Relaxed structures: I-4 ZnIn2Se4(100) on I4mm BaSrTi2O6(110) [perovskite (100)]

1 cell of ZnIn2Se4(100) on 2 of BaSrTi2O6(110), with [010] along [1-11]; the film is strained by −1.9% and −3.2% in the plane and +3.0% along its normal. The learned potential PET-MAD placed the film on the substrate, for up to three pairs of terminations. DFT then relaxed up to 6 Å on each side of the interface, with the rest of the substrate held and the rest of the film rigid, and the same atoms of each slab alone.

The interface (10 Ba, 16 In, 60 O, 32 Se, 10 Sr, 20 Ti and 8 Zn atoms), relaxed in r2SCAN+rVV10:
156
Lattice="5.5915 0 0 -0.0577 11.1829 0 0 0 57.6" pbc="T T F"
O 4.052 1.434 6.6
O 1.283 1.476 6.606
O 1.266 4.208 6.594
O 4.03 4.243 6.612
O 4.023 7.026 6.6
O 1.254 7.067 6.606
O 1.237 9.8 6.594
O 4.001 9.834 6.612
Ti 2.86 0.03 6.712
Ti 0.057 2.826 6.71
Ti 2.831 5.622 6.712
Ti 0.028 8.417 6.71
Sr 2.8 2.828 8.434
Sr 2.772 8.42 8.434
Ba 5.584 0.033 8.513
Ba 5.555 5.625 8.513
O 2.732 0.042 8.571
O 5.501 2.837 8.569
O 2.703 5.633 8.571
O 5.472 8.428 8.569
O 4.104 1.436 10.537
O 4.089 4.256 10.543
O 4.075 7.027 10.537
O 4.06 9.847 10.543
Ti 2.846 0.019 10.563
O 1.296 1.448 10.554
Ti 0.034 2.813 10.563
O 1.292 4.233 10.552
Ti 2.817 5.61 10.563
O 1.267 7.039 10.554
Ti 0.005 8.404 10.563
O 1.263 9.825 10.552
O 2.739 0.049 12.508
Sr 5.584 0.007 12.508
Ba 2.758 2.819 12.508
O 5.528 2.852 12.508
O 2.711 5.64 12.508
Sr 5.556 5.599 12.508
Ba 2.729 8.411 12.508
O 5.499 8.443 12.508
O 1.331 1.457 14.48
O 4.134 1.45 14.485
Ti -0.013 2.795 14.48
O 1.324 4.246 14.475
O 4.112 4.253 14.48
Ti 2.768 5.59 14.48
O 1.302 7.048 14.48
O 4.105 7.042 14.485
Ti -0.042 8.386 14.48
O 1.295 9.837 14.475
O 4.084 9.844 14.48
Ti 2.739 11.182 14.48
Ba 5.568 0.024 16.452
O 2.747 0.056 16.452
Sr 2.774 2.803 16.452
O 5.521 2.845 16.452
O 2.718 5.647 16.452
Ba 5.539 5.615 16.452
Sr 2.745 8.394 16.452
O 5.492 8.436 16.452
O 1.331 1.457 18.424
O 4.134 1.45 18.419
Ti -0.013 2.795 18.424
O 1.324 4.246 18.429
O 4.112 4.253 18.424
Ti 2.768 5.59 18.424
O 1.302 7.048 18.424
O 4.105 7.042 18.419
Ti -0.042 8.386 18.424
O 1.295 9.837 18.429
O 4.084 9.844 18.424
Ti 2.739 11.182 18.424
O 2.737 0.042 20.378
Sr 5.581 0.003 20.372
Ba 2.755 2.82 20.361
O 5.535 2.857 20.375
O 2.707 5.635 20.372
Sr 5.55 5.602 20.371
Ba 2.726 8.408 20.361
O 5.504 8.45 20.373
O 4.152 1.431 22.348
Ti 2.788 -0.001 22.41
O 1.343 1.45 22.386
Ti 5.561 2.797 22.406
O 1.336 4.235 22.399
O 4.128 4.254 22.363
Ti 2.753 5.591 22.416
O 1.307 7.026 22.364
O 4.122 7.031 22.364
Ti 5.532 8.382 22.417
O 1.311 9.828 22.384
O 4.098 9.83 22.386
Sr 2.783 2.792 24.076
Sr 2.723 8.377 24.061
Ba 5.578 0.019 24.324
O 2.763 0.082 24.309
O 5.448 2.855 24.291
Ba 5.54 5.603 24.332
O 2.735 5.674 24.305
O 5.519 8.402 24.306
Se 1.048 1.955 26.994
Se 3.795 9.858 26.958
In 2.503 0.383 28.317
Zn 0.065 2.679 28.975
In 4.947 9.038 29.022
Se 1.245 4.524 29.981
Se 3.686 7.075 30.092
Se 4.067 1.43 30.212
Se 1.194 10.192 30.3
In 2.56 2.978 31.641
Zn 2.496 8.608 31.647
In 5.326 5.803 31.657
Se 4 10.083 32.916
Se 0.924 1.53 33.04
Se 1.333 7.132 33.185
Se 3.836 4.488 33.307
In 2.554 0.217 34.583
Zn 5.334 3.03 34.583
In 5.301 8.584 34.584
Se 1.228 4.491 35.864
Se 3.696 7.126 35.99
Se 4.157 1.541 36.124
Se 1.011 10.079 36.245
In 2.534 2.992 37.523
In 5.32 5.808 37.522
Zn 2.51 8.622 37.522
Se 3.995 10.083 38.803
Se 0.929 1.534 38.929
Se 1.333 7.132 39.062
Se 3.836 4.488 39.184
In 2.554 0.217 40.46
Zn 5.334 3.03 40.46
In 5.301 8.584 40.461
Se 1.228 4.491 41.741
Se 3.696 7.126 41.867
Se 4.157 1.541 42.001
Se 1.011 10.079 42.123
In 2.534 2.992 43.4
In 5.32 5.808 43.399
Zn 2.51 8.622 43.399
Se 3.995 10.083 44.68
Se 0.929 1.534 44.806
Se 1.333 7.132 44.94
Se 3.836 4.488 45.062
In 2.546 0.212 46.326
Zn 5.353 3.02 46.335
In 5.28 8.573 46.343
Se 1.042 4.615 47.673
Se 3.791 7.039 47.782
Se 4.161 1.51 47.889
Se 1.001 10.105 47.999
In 2.881 3.467 48.95
Zn 2.178 8.264 49.036
In 5.335 5.949 49.669
Se 3.987 4.238 51.028
Se 1.254 7.446 50.986

The strained slab of I-4 ZnIn2Se4(100) alone (16 In, 32 Se and 8 Zn atoms), relaxed in r2SCAN+rVV10:
56
Lattice="5.5915 0 0 -0.0577 11.1829 0 0 0 38.4" pbc="T T F"
Se 1.01 1.849 7.2
Se 3.822 9.82 7.16
In 2.526 0.348 8.494
Zn 0.07 2.629 9.162
In 4.944 9.069 9.237
Se 1.23 4.495 10.189
Se 3.69 7.093 10.302
Se 4.046 1.418 10.42
Se 1.195 10.198 10.515
In 2.55 2.966 11.844
In 5.319 5.792 11.855
Zn 2.482 8.604 11.851
Se 3.993 10.076 13.129
Se 0.915 1.521 13.254
Se 1.324 7.123 13.389
Se 3.828 4.479 13.511
In 2.545 0.208 14.787
Zn 5.326 3.021 14.788
In 5.293 8.575 14.789
Se 1.22 4.482 16.069
Se 3.688 7.117 16.195
Se 4.149 1.532 16.328
Se 1.003 10.07 16.45
In 2.526 2.983 17.727
In 5.312 5.799 17.726
Zn 2.501 8.613 17.726
Se 3.986 10.074 19.007
Se 0.921 1.526 19.133
Se 1.324 7.123 19.267
Se 3.828 4.479 19.389
In 2.545 0.208 20.665
Zn 5.326 3.021 20.665
In 5.293 8.575 20.666
Se 1.22 4.482 21.946
Se 3.688 7.117 22.072
Se 4.149 1.532 22.206
Se 1.003 10.07 22.327
In 2.526 2.983 23.605
In 5.312 5.799 23.604
Zn 2.501 8.613 23.604
Se 3.986 10.074 24.884
Se 0.921 1.526 25.011
Se 1.324 7.123 25.144
Se 3.828 4.479 25.266
In 2.537 0.203 26.53
Zn 5.345 3.011 26.54
In 5.272 8.564 26.547
Se 1.034 4.606 27.877
Se 3.783 7.03 27.986
Se 4.152 1.502 28.094
Se 0.993 10.096 28.204
In 2.873 3.458 29.154
Zn 2.17 8.255 29.24
In 5.327 5.94 29.874
Se 3.979 4.229 31.233
Se 1.246 7.437 31.19

The interface (10 Ba, 16 In, 60 O, 32 Se, 10 Sr, 20 Ti and 8 Zn atoms), relaxed in r2SCAN+rVV10:
156
Lattice="5.5915 0 0 -0.0577 11.1829 0 0 0 57.6" pbc="T T F"
O 2.719 0.034 6.685
Ba 2.768 2.816 6.675
O 5.54 2.867 6.685
O 2.69 5.625 6.685
Ba 2.739 8.408 6.675
O 5.511 8.458 6.685
Sr 0 0.008 6.96
Sr -0.028 5.6 6.96
Ti 2.793 0.007 8.582
O 4.146 1.434 8.594
O 1.347 1.451 8.61
Ti -0.013 2.805 8.582
O 1.335 4.23 8.626
O 4.117 4.235 8.607
Ti 2.765 5.598 8.582
O 1.318 7.042 8.61
O 4.118 7.025 8.594
Ti -0.042 8.396 8.582
O 1.307 9.822 8.626
O 4.088 9.827 8.607
Ba 5.572 0.024 10.639
O 2.752 0.059 10.612
Sr 2.778 2.807 10.635
O 5.513 2.838 10.613
Ba 5.543 5.615 10.639
O 2.723 5.651 10.612
Sr 2.749 8.399 10.635
O 5.485 8.43 10.613
O 1.331 1.457 12.569
O 4.134 1.45 12.563
Ti -0.013 2.795 12.569
O 1.324 4.246 12.573
O 4.112 4.253 12.569
Ti 2.768 5.59 12.569
O 1.302 7.048 12.569
O 4.105 7.042 12.563
Ti -0.042 8.386 12.569
O 1.295 9.837 12.573
O 4.084 9.844 12.569
Ti 2.739 11.182 12.569
O 2.739 0.049 14.54
Sr 5.584 0.007 14.54
Ba 2.758 2.819 14.54
O 5.528 2.852 14.54
O 2.711 5.64 14.54
Sr 5.556 5.599 14.54
Ba 2.729 8.411 14.54
O 5.499 8.443 14.54
O 1.331 1.457 16.512
O 4.134 1.45 16.517
Ti -0.013 2.795 16.512
O 1.324 4.246 16.507
O 4.112 4.253 16.512
Ti 2.768 5.59 16.512
O 1.302 7.048 16.512
O 4.105 7.042 16.517
Ti -0.042 8.386 16.512
O 1.295 9.837 16.507
O 4.084 9.844 16.512
Ti 2.739 11.182 16.512
Ba 5.568 0.024 18.484
O 2.747 0.056 18.484
Sr 2.774 2.803 18.484
O 5.521 2.845 18.484
O 2.718 5.647 18.484
Ba 5.539 5.615 18.484
Sr 2.745 8.394 18.484
O 5.492 8.436 18.484
Ti 2.846 0.023 20.421
O 4.098 1.443 20.425
O 1.31 1.456 20.444
Ti 0.035 2.818 20.422
O 4.084 4.246 20.448
Ti 2.82 5.615 20.449
O 1.288 7.055 20.448
Ti 0.014 8.409 20.449
O 4.059 9.843 20.446
O 1.294 4.225 20.455
O 4.082 7.032 20.453
O 1.276 9.829 20.456
O 2.727 0.064 22.427
O 5.5 2.796 22.415
O 2.658 5.632 22.421
O 5.509 8.453 22.437
Sr 0.023 0.02 22.537
Ba 2.762 2.841 22.474
Ba 2.76 8.424 22.484
Sr 0.006 5.645 22.574
Ti 2.868 0.049 24.272
Ti 0.033 2.799 24.26
O 1.217 4.217 24.345
Ti 2.873 5.627 24.309
O 4.069 6.983 24.323
Ti 0.061 8.457 24.335
O 1.252 1.438 24.387
O 4.072 1.44 24.434
O 4.077 4.262 24.373
O 1.239 7.067 24.422
O 1.247 9.849 24.403
O 4.045 9.89 24.366
Se 2.066 4.953 26.945
Se 4.776 8.127 27.019
In 1.066 6.961 28.197
In 3.596 4.559 28.893
Zn 4.21 9.381 28.888
Se 5.458 0.006 29.877
Se 2.323 2.576 29.994
Se 2.56 8.115 30.079
Se 5.37 5.676 30.262
Zn 1.095 4.066 31.535
In 3.917 1.283 31.551
In 1.082 9.626 31.554
Se 2.597 5.546 32.826
Se 5.046 8.172 32.951
Se 5.527 2.595 33.086
Se 2.381 11.133 33.208
In 3.904 4.046 34.486
In 1.098 6.862 34.484
Zn 3.879 9.675 34.485
Se 5.364 11.137 35.765
Se 2.298 2.588 35.892
Se 2.702 8.186 36.025
Se 5.205 5.542 36.147
In 3.923 1.271 37.423
Zn 1.112 4.084 37.423
In 1.079 9.638 37.424
Se 2.597 5.545 38.704
Se 5.065 8.18 38.83
Se 5.527 2.595 38.964
Se 2.381 11.133 39.086
In 3.904 4.046 40.363
In 1.098 6.862 40.362
Zn 3.879 9.675 40.362
Se 5.364 11.137 41.643
Se 2.298 2.588 41.769
Se 2.702 8.186 41.902
Se 5.205 5.542 42.024
In 3.923 1.271 43.3
Zn 1.112 4.084 43.301
In 1.079 9.638 43.302
Se 2.597 5.545 44.581
Se 5.065 8.18 44.708
Se 5.527 2.595 44.841
Se 2.381 11.133 44.963
In 3.882 4.036 46.244
In 1.09 6.858 46.227
Zn 3.898 9.666 46.237
Se 5.236 0.077 47.574
Se 2.394 2.502 47.683
Se 2.705 8.156 47.79
Se 5.195 5.567 47.901
Zn 0.78 3.727 48.937
In 1.426 10.112 48.851
In 3.937 1.412 49.571
Se 5.448 2.908 50.887
Se 2.532 10.883 50.93
